Relaxed surfaces of ZnPCl (P63/mmc)

Miller indices refer to the conventional cell with roughly a = 10.9 Å, c = 3.6 Å. A slab's termination, or an adsorbate's site, needn't be the most stable one. Unless it was free, the lattice is the bulk crystal's, which may come from another functional.

A (11-20) slab (12 Cl, 12 P and 12 Zn atoms), relaxed in r2SCAN with the first 16 atoms held:
36
Lattice="3.5743 0 0 0 19.2868 0 0 0 23.0495" pbc="T T F"
P 2.681 0.719 10.512
Zn 2.681 5.554 10.512
Cl 0.894 6.936 10.512
Cl 2.681 12.35 10.512
Zn 0.894 13.733 10.512
P 0.894 18.568 10.512
Zn 2.681 2.045 12.538
Zn 0.894 17.242 12.538
P 2.681 4.462 12.673
P 0.894 14.824 12.673
Cl 2.681 8.29 12.856
Cl 0.894 10.997 12.856
Cl 0.894 1.354 13.735
Cl 2.681 17.933 13.735
P 0.894 5.181 13.918
P 2.681 14.106 13.918
Cl 0.894 1.387 7.115
Cl 2.681 17.9 7.115
P 0.894 4.789 7.264
P 2.681 14.498 7.264
Cl 2.681 8.319 7.575
Cl 0.894 10.968 7.575
Zn 0.894 6.974 7.834
Zn 2.681 12.313 7.834
Zn 2.681 1.898 8.446
Zn 0.894 17.389 8.446
P 2.681 4.238 8.583
P 0.894 15.049 8.583
Zn 0.894 7.897 14.257
Zn 2.681 11.39 14.257
Zn 0.894 3.46 15.434
Zn 2.681 15.827 15.434
P 0.894 8.945 16.332
P 2.681 10.342 16.332
Cl 2.681 2.766 16.661
Cl 0.894 16.521 16.661

A (20-21) slab (24 Cl, 24 P and 24 Zn atoms), relaxed in r2SCAN:
72
Lattice="11.1353 0 0 5.5676 12.004 0 0 0 24.8616" pbc="T T F"
Cl 5.568 5.075 6.975
Cl 9.559 10.364 6.977
Cl 12.712 10.364 6.977
P 11.135 9.034 7.298
P 3.405 1.952 7.72
P 7.73 1.952 7.72
Zn 5.568 2.539 7.843
Zn 3.412 5.316 7.92
Zn 7.724 5.316 7.92
Cl 8.191 7.45 7.857
Cl 14.08 7.45 7.857
Cl 11.135 0.865 8.034
P 2.359 3.532 8.808
P 8.777 3.532 8.808
Zn 11.135 2.737 9.162
Zn 3.688 0.284 9.259
Zn 7.448 0.284 9.259
P 11.135 8.858 9.523
P 11.135 11.036 10.017
Zn 9.082 7.695 10.1
Zn 13.189 7.695 10.1
Cl 5.568 6.991 10.222
Zn 5.568 4.703 10.547
P 3.398 4.012 10.787
P 7.737 4.012 10.787
Cl 7.798 9.425 10.797
Cl 14.473 9.425 10.797
Cl 2.16 0.572 10.923
Cl 8.975 0.572 10.923
Cl 11.135 2.875 11.496
P 8.98 5.768 11.545
P 13.291 5.768 11.545
Zn 3.405 2.059 12.139
Zn 7.73 2.059 12.139
P 11.135 10.892 12.218
Zn 11.135 5.019 12.272
P 5.568 1.112 12.643
Zn 5.568 6.985 12.59
Zn 8.972 9.945 12.722
Zn 13.298 9.945 12.722
P 3.412 6.236 13.316
P 7.723 6.236 13.316
Cl 5.568 9.129 13.366
Cl 7.728 11.432 13.938
Cl 14.543 11.432 13.938
Cl 2.23 2.579 14.064
Cl 8.905 2.579 14.064
P 8.966 7.992 14.074
P 13.305 7.992 14.074
Zn 11.135 7.301 14.315
Cl 11.135 5.014 14.64
P 5.568 0.969 14.845
Zn 3.514 4.309 14.761
Zn 7.621 4.309 14.761
P 5.568 3.146 15.339
Zn 9.255 11.72 15.603
Zn 13.015 11.72 15.603
Zn 5.568 9.267 15.7
P 7.926 8.472 16.053
P 14.344 8.472 16.053
Cl 5.568 11.139 16.827
Zn 8.979 6.688 16.942
Zn 13.291 6.688 16.942
Cl 2.623 4.554 17.005
Cl 8.512 4.554 17.005
Zn 11.135 9.465 17.019
P 8.973 10.052 17.142
P 13.298 10.052 17.142
P 5.568 2.97 17.563
Cl 3.991 1.641 17.885
Cl 7.144 1.641 17.885
Cl 11.135 6.929 17.886

A (11-20) slab (12 Cl, 12 P and 12 Zn atoms), relaxed in r2SCAN with the first 10 atoms held:
36
Lattice="3.5743 0 0 0 19.2868 0 0 0 25.0753" pbc="T T F"
Zn 2.681 2.045 10.512
Zn 0.894 17.242 10.512
P 2.681 0.719 12.538
Zn 2.681 5.554 12.538
Cl 0.894 6.936 12.538
Cl 2.681 12.35 12.538
Zn 0.894 13.733 12.538
P 0.894 18.568 12.538
Zn 2.681 2.045 14.563
Zn 0.894 17.242 14.563
Cl 2.681 3.367 6.232
Zn 0.894 3.558 7.621
Cl 0.894 1.533 8.952
P 2.681 14.42 9.225
Cl 2.681 17.958 9.224
Cl 2.681 8.335 9.422
P 0.894 4.95 9.451
Cl 0.894 10.915 9.721
Zn 2.681 12.273 9.925
Zn 0.894 7.145 10.043
P 0.894 14.953 10.547
P 2.681 4.33 10.565
P 2.681 4.44 14.626
P 0.894 14.829 14.647
Cl 2.681 8.236 14.922
Cl 0.894 11.117 14.935
Cl 0.894 1.315 15.823
P 2.681 14.147 15.866
P 0.894 4.941 15.972
Zn 0.894 7.315 16.067
Cl 2.681 17.77 16.069
Zn 2.681 11.669 16.247
Zn 2.681 15.774 17.499
P 0.894 8.904 17.995
P 2.681 10.207 18.126
Cl 0.894 16.131 18.859

A (10-10) slab (12 Cl, 12 P and 12 Zn atoms), relaxed in r2SCAN with the first 19 atoms held:
36
Lattice="3.5743 0 0 0 11.1353 0 0 0 32.5647" pbc="T T F"
Cl 0.894 0 11.199
Zn 0.894 3.542 11.861
Zn 0.894 7.593 11.861
Cl 2.681 2.344 12.553
Cl 2.681 8.791 12.553
P 0.894 5.568 13.188
P 2.681 5.568 14.625
Cl 0.894 2.344 15.26
Cl 0.894 8.791 15.26
Zn 2.681 3.542 15.951
Zn 2.681 7.593 15.951
Cl 2.681 0 16.613
Zn 0.894 0 17.996
P 2.681 3.406 18.369
P 2.681 7.729 18.369
P 0.894 2.161 19.087
P 0.894 8.974 19.087
Zn 2.681 5.568 19.46
Cl 0.894 5.568 20.843
Cl 2.681 5.568 6.793
Zn 0.894 5.568 8.236
P 2.681 2.268 8.71
P 2.681 8.867 8.71
P 0.894 3.435 9.465
P 0.894 7.7 9.465
Zn 2.681 0 9.771
Zn 0.894 2.068 21.403
Zn 0.894 9.068 21.403
P 0.894 0 22.544
Cl 2.681 3.248 22.568
Cl 2.681 7.887 22.568
P 2.681 0 23.867
Zn 2.681 2.139 24.713
Zn 2.681 8.996 24.713
Cl 0.894 3.012 25.822
Cl 0.894 8.123 25.822

A (21-30) slab (18 Cl, 18 P and 18 Zn atoms), relaxed in r2SCAN with the first 20 atoms held:
54
Lattice="3.5743 0 0 0 29.4611 0 0 0 24.7865" pbc="T T F"
Cl 2.681 27.689 10.527
P 2.681 10.175 10.615
P 0.894 8.764 10.887
Cl 0.894 20.711 10.975
P 2.681 23.965 11.43
Cl 2.681 18.053 11.486
Zn 0.894 4.016 11.8
P 2.681 14.26 12.03
Zn 2.681 21.617 12.02
Cl 2.681 2.658 12.062
Zn 2.681 11.861 12.354
Zn 0.894 17.601 12.793
Zn 0.894 7.844 13.126
P 0.894 15.201 13.116
Cl 0.894 26.803 13.085
Zn 2.681 25.445 13.346
P 0.894 5.496 13.716
Cl 0.894 11.408 13.66
Cl 2.681 8.75 14.172
P 2.681 20.697 14.26
Cl 0.894 10.224 7.105
P 2.681 29.175 7.104
P 0.894 27.878 7.247
Cl 2.681 7.445 7.747
Cl 2.681 21.556 7.833
Zn 2.681 10.98 8.326
P 2.681 3.996 8.352
P 2.681 13.261 8.376
Zn 2.681 1.671 8.702
Zn 0.894 22.36 8.971
Zn 0.894 7.099 9.125
Cl 0.894 16.44 9.206
Zn 0.894 26.805 9.39
P 0.894 4.746 9.57
Zn 2.681 15.084 9.731
Cl 0.894 0.951 9.97
P 0.894 24.379 10.1
P 0.894 19.289 14.531
Zn 2.681 2.911 14.562
P 2.681 5.175 14.987
Cl 0.894 1.741 15.181
Zn 0.894 14.366 15.409
P 2.681 24.475 15.48
Zn 0.894 27.292 15.746
Cl 2.681 28.676 15.809
Cl 2.681 13.004 15.939
Zn 2.681 7.195 16.138
Zn 2.681 22.186 16.083
P 0.894 25.25 16.682
P 0.894 16.168 16.789
Zn 0.894 18.443 16.802
Cl 0.894 7.887 17.333
Cl 0.894 21.982 17.49
Cl 2.681 19.206 18.028

A (10-10) slab (24 Cl, 24 P and 24 Zn atoms), relaxed in r2SCAN:
72
Lattice="3.5743 0 0 0 22.2705 0 0 0 34.6642" pbc="T T F"
P 0.894 5.568 7.287
P 2.681 5.568 8.632
Cl 0.894 14.345 8.693
Cl 0.894 19.061 8.693
Cl 0.894 2.211 8.805
Cl 0.894 8.924 8.805
Zn 2.681 3.403 9.641
Zn 2.681 7.732 9.641
Zn 2.681 13.874 10.022
Zn 2.681 19.531 10.022
Cl 2.681 11.458 10.199
Cl 2.681 21.948 10.199
Zn 0.894 11.156 11.786
Zn 0.894 22.249 11.786
P 2.681 3.321 12.028
P 2.681 7.814 12.028
P 2.681 14.421 12.263
P 2.681 18.984 12.263
P 0.894 2.127 12.791
P 0.894 9.008 12.791
Zn 2.681 5.568 13.007
P 0.894 13.23 12.988
P 0.894 20.176 12.988
Zn 2.681 16.703 13.148
Cl 0.894 5.568 14.402
Cl 0.894 16.703 14.533
Zn 0.894 2.041 15.231
Zn 0.894 9.095 15.231
Zn 0.894 13.095 15.394
Zn 0.894 20.311 15.394
Cl 2.681 3.262 15.915
Cl 2.681 7.873 15.915
Cl 2.681 14.369 15.968
Cl 2.681 19.036 15.968
P 0.894 0.069 16.619
P 0.894 11.066 16.619
P 2.681 0.069 18.045
P 2.681 11.066 18.045
Cl 0.894 3.262 18.749
Cl 0.894 7.873 18.749
Cl 0.894 14.369 18.696
Cl 0.894 19.036 18.696
Zn 2.681 13.095 19.27
Zn 2.681 20.311 19.27
Zn 2.681 2.041 19.433
Zn 2.681 9.095 19.433
Cl 2.681 16.703 20.132
Cl 2.681 5.568 20.262
Zn 0.894 16.703 21.516
Zn 0.894 5.568 21.657
P 2.681 13.23 21.677
P 2.681 20.176 21.677
P 2.681 2.127 21.873
P 2.681 9.008 21.873
P 0.894 14.421 22.402
P 0.894 18.984 22.402
P 0.894 3.321 22.636
P 0.894 7.814 22.636
Zn 2.681 11.156 22.878
Zn 2.681 22.249 22.878
Cl 0.894 11.458 24.465
Cl 0.894 21.948 24.465
Zn 0.894 13.874 24.642
Zn 0.894 19.531 24.642
Zn 0.894 3.403 25.023
Zn 0.894 7.732 25.023
Cl 2.681 2.211 25.859
Cl 2.681 8.924 25.859
P 0.894 5.568 26.032
Cl 2.681 14.345 25.972
Cl 2.681 19.061 25.972
P 2.681 5.568 27.377
